Tetragonal HfVGa from first principles

The starting structure is a guess, made by putting other elements into another crystal's structure, and relaxing or resizing it with learned potentials.

r2SCAN: meta-GGA DFT (our DFT code), gave the structure
HSE06: hybrid DFT (our DFT code), at the r2SCAN geometry
PBEsol: plane-wave DFT (our DFT code), relaxed for itself
PET-MAD-S 1.6: machine-learned potential, relaxed for itself

Computing times, on virtual CPUs of a shared AMD EPYC server
Method | k-points | One run
r2SCAN (our DFT code) | 11×11×5 | 43 s on 1 CPU
r2SCAN (VASP) | 11×11×5 | not given
PBEsol (our DFT code) | 11×11×5 | 32 s on 1 CPU
r2SCAN-L (VASP) | 11×11×5 | not given
HSE06 (our DFT code) | 10×10×5 | 57 s on 8 CPUs
HISS (our DFT code) | 10×10×5 | 42 s on 8 CPUs
PET-MAD-S 1.6 | n/a | under 1 s on 1 CPU
PBEsol+DMFT (w2dynamics) | 10×10×6 | not given
One run is the wall time to compute the 6-atom cell from scratch, at fixed geometry with those k-points, plus any analysis of its bands, orbitals and charges, which differs between methods. DMFT's k-points and times are for primitive cells, which can have fewer atoms, and one run covers its bands and all the iterations of its loop.

HSE06 tends to make a metal's bands too wide and its moments too large, so a GGA is often nearer to measurement. The density of states is a broadened average over interpolated bands, and can be 20% or more from the value at the Fermi level itself.

The crystal is tetragonal (P4/nmm). Its primitive cell in extended XYZ format, in Å:
6
Lattice="3.709 0 0 0 3.709 0 0 0 7.2819" pbc="T T T"
V 0 0 0
V 1.854 1.854 0
Ga 1.854 0 5.437
Ga 0 1.854 1.845
Hf 1.854 0 2.586
Hf 0 1.854 4.696

Property | Method and value
Formation energy (eV/atom) | r2SCAN gives −0.415, PBEsol gives −0.379, PET-MAD-S 1.6 gives −0.444
Volume per atom (Å³) | r2SCAN gives 16.70, PBEsol gives 16.35, PET-MAD-S 1.6 gives 16.75
Bulk modulus (GPa) | PET-MAD-S 1.6 gives 134
Density of states at E_F (states/eV per atom) | r2SCAN gives 0.78, HSE06 gives 0.62, PBEsol gives 0.86
Highest phonon at Γ (cm⁻¹) | PBEsol gives 281, PET-MAD-S 1.6 gives 286

It has no band gap in r2SCAN, and the states at the Fermi level are mainly V d and Hf d. It has none in HSE06 or HISS either. Dynamical mean-field theory (PBEsol+DMFT in w2dynamics; U = 4.9 eV and J = 0.64 eV on V d) describes the paramagnet at 600 K. Such results depend on U and J. The paramagnet is a Fermi liquid. It has a mass enhancement of 1.3 and no large unscreened d moment.

At 0 K, PET-MAD-S 1.6 finds no imaginary vibration in a supercell of 24 atoms.